Relaxed point defects in Mg2HgSe3 (Cmc21)

Each is one defect in a periodic cell, named by the atoms that it adds and removes. Nearby atoms may have rearranged, and its site needn't be the most stable one. Unless it was free, the lattice is the bulk crystal's, which may come from another functional.

Se in place of one Mg atom (Hg8Mg15Se25, charge -1, atomic moments summing to 0.6 μB), loosely relaxed in r2SCAN:
48
Lattice="0 -7.3772 6.9563 0 -7.3772 -6.9563 12.774 0 0" pbc="T T T"
Se 2.193 -4.964 -4.451
Se 4.149 -8.665 -4.382
Se 8.556 -8.6 -4.371
Se 10.605 -4.945 -4.354
Se 0.008 -8.8 -4.285
Se 6.377 -5.086 -4.278
Hg 6.339 -9.868 -3.464
Mg 10.608 -9.866 -3.495
Hg 0.163 -6.224 -3.487
Mg 4.165 -6.217 -3.504
Mg 8.55 -6.188 -3.477
Mg 2.165 -10.058 -3.436
Se 1.971 -8.966 -1.056
Se 4.277 -13.698 -0.976
Se 8.703 -13.582 -0.895
Se 2.645 -11.311 -0.943
Se 10.521 -9.913 -0.9
Se 4.272 -6.178 -0.921
Se 8.608 -6.228 -0.893
Se 2.163 -2.544 -0.932
Se 10.574 -2.464 -0.874
Se 6.354 -9.845 -0.772
Se 12.681 -5.993 -0.797
Se 6.384 -2.374 -0.801
Se 0.225 -13.329 -0.712
Mg 2.149 -4.966 -0.097
Hg 6.397 -12.479 -0.032
Mg 10.752 -12.313 0.039
Mg 4.266 -8.595 0.023
Mg 8.477 -8.64 0.004
Hg 6.424 -4.916 -0.002
Mg 10.575 -4.85 0.032
Mg 4.191 -1.294 0.001
Mg 8.53 -1.217 0.007
Hg 0.033 -1.124 0.009
Hg 12.373 -8.408 0.271
Se 2.186 -5.02 2.446
Se 4.144 -8.661 2.564
Se 8.558 -8.617 2.579
Se 10.569 -4.91 2.601
Se 6.4 -5.055 2.689
Se 12.721 -8.707 2.829
Mg 4.232 -6.236 3.437
Mg 2.118 -10.01 3.45
Hg 6.335 -9.915 3.454
Mg 10.572 -9.929 3.512
Mg 8.546 -6.209 3.494
Hg 0.01 -6.104 3.652

Se in place of one Hg atom (Hg7Mg16Se25, charge +2), relaxed in r2SCAN:
48
Lattice="0 -7.3772 6.9563 0 -7.3772 -6.9563 12.774 0 0" pbc="T T T"
Se 4.205 -8.56 -4.391
Se 8.568 -8.549 -4.39
Se 12.772 -8.546 -4.254
Se 2.181 -4.908 -4.313
Se 6.38 -4.94 -4.306
Se 10.583 -4.901 -4.315
Hg 6.392 -9.858 -3.472
Mg 2.218 -9.831 -3.463
Mg 10.551 -9.831 -3.465
Se 12.77 -6.146 -3.452
Mg 4.338 -6.205 -3.44
Mg 8.428 -6.195 -3.438
Se 12.771 -6.189 -0.97
Se 4.19 -13.58 -0.923
Se 8.578 -13.579 -0.923
Se 2.236 -9.911 -0.895
Se 10.53 -9.908 -0.897
Se 4.205 -6.201 -0.896
Se 8.566 -6.2 -0.894
Se 2.193 -2.499 -0.887
Se 10.571 -2.496 -0.886
Se 12.77 -13.401 -0.774
Se 6.383 -9.754 -0.801
Se 6.383 -2.392 -0.78
Hg 12.771 -1.213 -0.209
Mg 2.196 -4.909 -0.058
Mg 10.575 -4.906 -0.056
Mg 2.187 -12.324 -0.022
Hg 6.386 -12.3 -0.044
Mg 10.58 -12.32 -0.023
Mg 4.262 -8.592 0.021
Mg 8.501 -8.591 0.022
Mg 4.258 -1.208 0.001
Mg 8.505 -1.206 0.002
Hg 12.77 -8.971 0.075
Hg 6.387 -4.914 0.056
Se 2.163 -4.831 2.513
Se 10.602 -4.831 2.517
Se 4.167 -8.576 2.578
Se 8.598 -8.574 2.578
Se 12.77 -8.624 2.694
Se 6.382 -5.02 2.708
Mg 2.134 -9.774 3.511
Hg 6.385 -9.776 3.522
Mg 10.631 -9.771 3.513
Mg 4.202 -6.153 3.455
Mg 8.561 -6.152 3.456
Hg 12.771 -6.027 3.495

Mg in place of one Se atom (Hg8Mg17Se23, charge +2), relaxed in r2SCAN:
48
Lattice="0 -7.3772 6.9563 0 -7.3772 -6.9563 12.774 0 0" pbc="T T T"
Se 4.212 -8.555 -4.434
Se 8.581 -8.553 -4.433
Se 2.26 -4.824 -4.35
Se 10.517 -4.818 -4.355
Se 6.389 -4.99 -4.302
Hg 12.772 -6.032 -4.077
Se 0.012 -8.649 -3.916
Mg 2.29 -9.89 -3.486
Mg 10.508 -9.891 -3.49
Hg 6.397 -9.797 -3.469
Mg 4.284 -6.183 -3.492
Mg 8.495 -6.18 -3.496
Mg 0.015 -8.795 -1.216
Se 4.192 -13.563 -0.942
Se 8.577 -13.543 -0.941
Se 2.246 -9.869 -0.914
Se 10.55 -9.859 -0.916
Se 4.182 -6.213 -0.923
Se 8.575 -6.21 -0.927
Se 2.182 -2.482 -0.899
Se 10.584 -2.448 -0.903
Se 6.394 -9.749 -0.804
Se 6.39 -2.4 -0.819
Se 0.002 -13.397 -0.581
Hg 0.007 -1.247 -0.124
Hg 6.377 -12.296 -0.025
Mg 2.255 -12.243 0.019
Mg 10.524 -12.235 0.012
Mg 4.272 -8.597 0.025
Mg 8.516 -8.595 0.022
Hg 6.375 -4.923 0.017
Mg 4.28 -1.188 -0.034
Mg 8.486 -1.162 -0.033
Mg 2.406 -4.785 0.102
Mg 10.292 -4.728 0.114
Hg 12.705 -6.505 0.469
Se 0.005 -8.662 2.533
Se 4.204 -8.56 2.58
Se 8.58 -8.554 2.575
Se 2.126 -4.929 2.612
Se 10.672 -4.935 2.605
Se 6.394 -4.968 2.671
Mg 2.133 -9.762 3.445
Mg 10.649 -9.755 3.444
Mg 4.263 -6.159 3.449
Hg 6.396 -9.834 3.468
Mg 8.529 -6.155 3.45
Hg 0.048 -6.366 3.786

Mg in place of one Se atom (Hg8Mg17Se23, charge +4), loosely relaxed in r2SCAN:
48
Lattice="0 -7.3772 6.9563 0 -7.3772 -6.9563 12.774 0 0" pbc="T T T"
Se 2.378 -4.767 -4.455
Se 4.225 -8.6 -4.382
Se 10.453 -4.94 -4.356
Se 8.713 -8.604 -4.271
Hg 0.12 -5.776 -4.277
Se 6.198 -4.84 -4.302
Se 12.661 -8.533 -4.046
Mg 8.177 -6.125 -3.657
Mg 10.678 -10.231 -3.608
Mg 2.133 -9.732 -3.454
Mg 4.253 -6.236 -3.47
Hg 6.348 -9.871 -3.379
Mg 10.588 -7.502 -2.622
Se 8.81 -6.331 -1.124
Se 10.67 -9.765 -0.987
Se 4.267 -13.588 -0.943
Se 8.557 -13.516 -0.862
Se 2.298 -9.823 -0.906
Se 4.187 -6.223 -0.895
Se 6.422 -9.716 -0.761
Se 2.194 -2.431 -0.789
Se 10.642 -2.45 -0.791
Se 6.505 -2.334 -0.761
Se 0.032 -13.37 -0.707
Mg 2.307 -12.263 -0.113
Mg 10.569 -12.252 -0.057
Hg 6.339 -12.247 -0.016
Mg 4.328 -1.178 0.012
Mg 4.312 -8.591 0.121
Mg 8.55 -8.629 0.067
Hg 6.118 -4.741 0.076
Hg 0.032 -1.158 0.122
Mg 8.621 -1.12 0.076
Mg 2.569 -4.67 0.225
Mg 10.059 -4.647 0.204
Hg 0.165 -9.259 0.366
Se 10.686 -5.186 2.548
Se 8.602 -8.625 2.599
Se 4.162 -8.485 2.643
Se 6.518 -4.984 2.655
Se 2.22 -4.802 2.691
Se 12.748 -8.805 2.875
Hg 6.355 -9.681 3.522
Mg 8.567 -6.266 3.546
Mg 4.339 -6.089 3.483
Mg 10.537 -9.904 3.609
Mg 2.22 -9.805 3.605
Hg 0.218 -6.259 3.571

Mg in place of one Se atom (Hg8Mg17Se23, charge +1, atomic moments summing to 0.6 μB), loosely relaxed in r2SCAN:
48
Lattice="0 -7.3772 6.9563 0 -7.3772 -6.9563 12.774 0 0" pbc="T T T"
Se 4.15 -8.581 -4.478
Se 8.612 -8.581 -4.474
Se 2.242 -4.853 -4.434
Se 10.529 -4.852 -4.428
Se 6.387 -4.995 -4.309
Hg 12.773 -6.11 -4.124
Hg 6.38 -9.779 -3.563
Mg 4.254 -6.197 -3.557
Mg 8.517 -6.198 -3.553
Mg 2.198 -9.83 -3.394
Mg 10.559 -9.828 -3.383
Se 12.767 -8.502 -3.209
Se 4.233 -13.589 -0.97
Se 8.542 -13.59 -0.964
Se 4.192 -6.271 -0.977
Se 8.603 -6.269 -0.974
Se 2.159 -2.45 -1.006
Se 10.643 -2.436 -0.992
Se 6.391 -9.759 -0.867
Se 0 -13.412 -0.792
Se 2.305 -9.939 -0.829
Se 10.469 -9.942 -0.819
Se 6.394 -2.442 -0.798
Mg -0.001 -8.947 -0.445
Mg 2.222 -12.336 -0.062
Mg 10.552 -12.338 -0.055
Hg 6.399 -5.013 -0.069
Mg 4.233 -1.229 -0.111
Mg 8.555 -1.231 -0.108
Hg 6.389 -12.285 -0.033
Mg 4.293 -8.637 0.035
Mg 8.485 -8.634 0.044
Mg 2.641 -4.623 0.083
Mg 10.154 -4.615 0.08
Hg 0.001 -6.06 0.217
Hg 0.034 -1.207 0.475
Se 0 -8.696 2.312
Se 4.204 -8.547 2.576
Se 8.573 -8.545 2.585
Se 6.384 -4.973 2.614
Se 2.161 -4.847 2.567
Se 10.604 -4.843 2.571
Mg 2.111 -9.791 3.375
Mg 10.666 -9.79 3.387
Mg 4.249 -6.134 3.431
Mg 8.519 -6.131 3.437
Hg 6.387 -9.828 3.495
Hg 12.763 -6.348 3.588

Mg in place of one Se atom (Hg8Mg17Se23, charge +3, atomic moments summing to 0.6 μB), relaxed in r2SCAN:
48
Lattice="0 -7.3772 6.9563 0 -7.3772 -6.9563 12.774 0 0" pbc="T T T"
Hg 0.133 -5.856 -4.566
Se 4.225 -8.577 -4.396
Se 2.429 -4.716 -4.357
Se 8.691 -8.563 -4.289
Se 6.163 -4.816 -4.341
Se 10.363 -4.946 -4.24
Se 12.645 -8.642 -3.986
Mg 10.614 -10.248 -3.574
Mg 8.113 -6.093 -3.632
Mg 2.161 -9.787 -3.474
Mg 4.255 -6.219 -3.462
Hg 6.345 -9.845 -3.396
Mg 10.598 -7.406 -2.723
Se 8.75 -6.337 -1.102
Se 4.269 -13.6 -0.956
Se 10.61 -9.768 -0.996
Se 8.597 -13.486 -0.872
Se 2.366 -9.894 -0.936
Se 4.262 -6.242 -0.897
Se 6.426 -9.723 -0.767
Se 2.195 -2.401 -0.801
Se 6.519 -2.351 -0.765
Se 10.639 -2.414 -0.794
Se 0.039 -13.365 -0.549
Hg 6.358 -12.273 -0.057
Mg 2.358 -12.273 0.011
Hg 6.261 -4.815 0.048
Mg 4.342 -1.19 -0.002
Mg 10.564 -12.214 0.067
Mg 4.312 -8.609 0.127
Mg 8.543 -8.633 0.089
Mg 8.616 -1.088 0.058
Mg 2.651 -4.648 0.177
Mg 9.998 -4.602 0.191
Hg 0.036 -1.206 0.228
Hg 0.18 -9.426 0.324
Se 10.657 -5.167 2.502
Se 8.594 -8.614 2.619
Se 4.153 -8.464 2.646
Se 2.236 -4.803 2.612
Se 6.512 -4.973 2.667
Se 12.717 -8.795 2.79
Hg 6.34 -9.668 3.51
Mg 8.579 -6.236 3.528
Mg 4.306 -6.057 3.46
Mg 10.559 -9.895 3.606
Mg 2.165 -9.755 3.591
Hg 0.204 -6.253 3.7

Hg in place of one Se atom (Hg9Mg16Se23, charge -2), relaxed in r2SCAN:
48
Lattice="0 -7.3772 6.9563 0 -7.3772 -6.9563 12.774 0 0" pbc="T T T"
Se 4.197 -8.565 -4.455
Se 8.598 -8.53 -4.421
Se 2.149 -4.898 -4.36
Se 6.343 -4.949 -4.373
Se 10.564 -4.864 -4.384
Se 0.054 -8.488 -4.113
Mg 2.103 -9.907 -3.63
Mg 4.196 -6.127 -3.578
Mg 8.513 -6.084 -3.606
Hg 6.399 -9.763 -3.499
Mg 10.716 -9.753 -3.473
Hg 12.666 -5.266 -2.207
Se 2.544 -10.204 -1.146
Se 4.161 -13.664 -0.995
Se 10.605 -9.962 -0.966
Se 4.258 -6.19 -0.994
Se 8.466 -6.153 -1.038
Se 8.586 -13.58 -0.95
Se 2.186 -2.553 -0.894
Se 10.557 -2.495 -0.869
Se 6.397 -2.348 -0.903
Se 12.752 -13.5 -0.765
Se 6.494 -9.757 -0.82
Hg 1.363 -7.73 -0.427
Mg 2.042 -5.047 -0.208
Hg 6.332 -12.348 -0.12
Mg 4.297 -8.66 -0.129
Mg 8.671 -8.578 -0.109
Hg 6.367 -4.872 -0.05
Mg 10.548 -4.948 -0.066
Mg 4.237 -1.285 -0.056
Mg 10.62 -12.269 0.024
Mg 8.522 -1.214 -0.024
Mg 2.141 -12.377 0.058
Hg 12.767 -1.271 0.24
Hg 11.446 -7.449 0.451
Se 2.089 -4.93 2.388
Se 4.174 -8.533 2.468
Se 8.64 -8.484 2.507
Se 10.593 -4.761 2.562
Se 6.36 -4.968 2.656
Se 0.021 -8.776 2.771
Hg 6.425 -9.735 3.32
Mg 4.154 -6.113 3.373
Mg 8.568 -6.07 3.432
Mg 2.191 -9.894 3.46
Mg 10.624 -9.876 3.49
Hg 12.723 -6.247 3.526

Hg in place of one Se atom (Hg9Mg16Se23, charge -4), loosely relaxed in r2SCAN:
48
Lattice="0 -7.3772 6.9563 0 -7.3772 -6.9563 12.774 0 0" pbc="T T T"
Se 2.142 -4.927 -4.609
Se 4.064 -8.523 -4.474
Se 8.551 -8.569 -4.397
Se 10.573 -4.938 -4.356
Se 6.359 -4.962 -4.336
Mg 1.82 -9.688 -3.569
Se 12.516 -8.257 -3.556
Mg 4.133 -6.06 -3.619
Hg 6.272 -9.725 -3.531
Mg 8.53 -6.13 -3.528
Mg 10.635 -9.887 -3.439
Hg 0.177 -4.961 -2.134
Se 3.011 -2.893 -1.399
Se 2.261 -10.018 -1.072
Hg 11.43 -7.408 -1.058
Se 4.193 -6.311 -1.053
Se 8.602 -13.666 -0.952
Se 4.183 -13.606 -1.033
Se 8.277 -6.226 -0.956
Se 10.255 -10.151 -0.943
Se 10.515 -2.687 -0.943
Se 6.352 -9.808 -0.837
Se 6.485 -2.254 -0.786
Se 12.745 -13.64 -0.737
Mg 2.069 -12.332 -0.163
Mg 4.162 -8.705 -0.154
Hg 6.405 -12.375 -0.093
Mg 10.438 -5.079 -0.098
Mg 2.171 -4.906 -0.122
Hg 6.162 -4.796 -0.127
Mg 4.234 -1.209 -0.074
Mg 8.5 -8.626 -0.029
Mg 8.691 -1.292 -0.001
Mg 10.672 -12.399 0.067
Hg 1.163 -7.468 0.343
Hg 0.55 -1.939 0.536
Se 4.157 -8.448 2.407
Se 10.609 -4.895 2.48
Se 2.1 -4.769 2.506
Se 8.542 -8.52 2.55
Se 6.362 -4.947 2.621
Se 12.705 -8.826 2.704
Mg 2.163 -9.94 3.234
Mg 8.557 -6.101 3.424
Mg 4.153 -6.044 3.364
Mg 10.53 -9.943 3.474
Hg 6.257 -9.758 3.481
Hg 12.765 -6.337 3.611

Hg in place of one Se atom (Hg9Mg16Se23, charge -1, atomic moments summing to 0.6 μB), relaxed in r2SCAN:
48
Lattice="0 -7.3772 6.9563 0 -7.3772 -6.9563 12.774 0 0" pbc="T T T"
Se 4.197 -8.575 -4.453
Se 8.628 -8.558 -4.36
Se 2.227 -4.839 -4.413
Se 6.395 -5 -4.313
Se 10.608 -4.883 -4.284
Se 0.061 -8.645 -4.168
Mg 2.163 -10.019 -3.696
Mg 4.215 -6.141 -3.57
Hg 6.403 -9.762 -3.479
Mg 8.548 -6.136 -3.491
Mg 10.693 -9.813 -3.377
Hg 12.759 -5.087 -2.406
Hg 1.096 -7.594 -1.607
Se 2.381 -10.013 -1.116
Se 4.136 -13.577 -0.994
Se 4.173 -6.23 -0.978
Se 8.603 -13.591 -0.866
Se 8.474 -6.194 -0.92
Se 2.215 -2.492 -0.918
Se 10.633 -9.905 -0.849
Se 6.447 -9.779 -0.795
Se 10.578 -2.548 -0.833
Se 6.405 -2.374 -0.844
Se 12.746 -13.465 -0.733
Mg 2.047 -4.968 -0.253
Hg 6.346 -12.357 -0.06
Mg 4.273 -8.662 -0.076
Mg 4.264 -1.214 -0.058
Mg 2.118 -12.293 0.026
Mg 8.616 -8.629 -0.03
Hg 6.313 -4.911 0.005
Mg 8.54 -1.24 0.034
Mg 10.625 -12.249 0.086
Mg 10.516 -4.965 0.065
Hg 0.005 -1.251 0.136
Hg 11.75 -7.375 0.39
Se 2.06 -5.032 2.34
Se 4.229 -8.55 2.502
Se 8.63 -8.507 2.572
Se 0.018 -8.778 2.724
Se 6.346 -4.97 2.694
Se 10.55 -4.817 2.658
Mg 2.211 -9.845 3.435
Hg 6.436 -9.806 3.395
Mg 4.157 -6.14 3.368
Mg 10.628 -9.852 3.521
Mg 8.516 -6.111 3.514
Hg 12.671 -6.292 3.575
